Relaxed crystal structures

Lu2Ni2Sn (P4/mbm), relaxed in r2SCAN:
{"group": "P4/mbm", "cell": {"a": 7.212, "c": 3.553}, "sites": [["Lu", "4g", 0.1726, 0.6726, 0], ["Ni", "4h", 0.3789, 0.8789, 0.5], ["Sn", "2b", 0, 0, 0.5]]}

Sc2MgNi2 (P4/mbm), no spin, relaxed in r2SCAN:
{"group": "P4/mbm", "cell": {"a": 7.201, "c": 3.291}, "sites": [["Sc", "4g", 0.1612, 0.6612, 0], ["Ni", "4h", 0.3704, 0.8704, 0.5], ["Mg", "2b", 0, 0, 0.5]]}

Sc2Ni2Pb (P4/mbm), relaxed in r2SCAN:
{"group": "P4/mbm", "cell": {"a": 7.206, "c": 3.342}, "sites": [["Sc", "4g", 0.1667, 0.6667, 0], ["Ni", "4h", 0.3787, 0.8787, 0.5], ["Pb", "2b", 0, 0, 0.5]]}

Sc2Ni2Ge (P4/mbm), relaxed in r2SCAN:
{"group": "P4/mbm", "cell": {"a": 6.774, "c": 3.396}, "sites": [["Sc", "4g", 0.176, 0.676, 0], ["Ni", "4h", 0.3742, 0.8742, 0.5], ["Ge", "2b", 0, 0, 0.5]]}

Y2Ni2Sn (P4/mbm), no spin, relaxed in r2SCAN:
{"group": "P4/mbm", "cell": {"a": 7.309, "c": 3.703}, "sites": [["Y", "4g", 0.1765, 0.6765, 0], ["Ni", "4h", 0.3818, 0.8818, 0.5], ["Sn", "2b", 0, 0, 0.5]]}

Lu2Ni2In (P4/mbm), relaxed in r2SCAN:
{"group": "P4/mbm", "cell": {"a": 7.257, "c": 3.524}, "sites": [["Lu", "4g", 0.1742, 0.6742, 0], ["Ni", "4h", 0.3803, 0.8803, 0.5], ["In", "2b", 0, 0, 0.5]]}

Zr2Ni2Sn (P4/mbm), no spin, relaxed in r2SCAN:
{"group": "P4/mbm", "cell": {"a": 7.076, "c": 3.411}, "sites": [["Zr", "4g", 0.1692, 0.6692, 0], ["Ni", "4h", 0.3752, 0.8752, 0.5], ["Sn", "2b", 0, 0, 0.5]]}

Sc2Ni2Sb (P4/mbm), relaxed in r2SCAN:
{"group": "P4/mbm", "cell": {"a": 7.015, "c": 3.417}, "sites": [["Sc", "4g", 0.1676, 0.6676, 0], ["Ni", "4h", 0.3763, 0.8763, 0.5], ["Sb", "2b", 0, 0, 0.5]]}

Lu2Ni2Pb (P4/mbm), no spin, relaxed in r2SCAN:
{"group": "P4/mbm", "cell": {"a": 7.344, "c": 3.532}, "sites": [["Lu", "4g", 0.1703, 0.6703, 0], ["Ni", "4h", 0.3818, 0.8818, 0.5], ["Pb", "2b", 0, 0, 0.5]]}

Y2Ni2Pb (P4/mbm), relaxed in r2SCAN:
{"group": "P4/mbm", "cell": {"a": 7.471, "c": 3.643}, "sites": [["Y", "4g", 0.1745, 0.6745, 0], ["Ni", "4h", 0.3851, 0.8851, 0.5], ["Pb", "2b", 0, 0, 0.5]]}
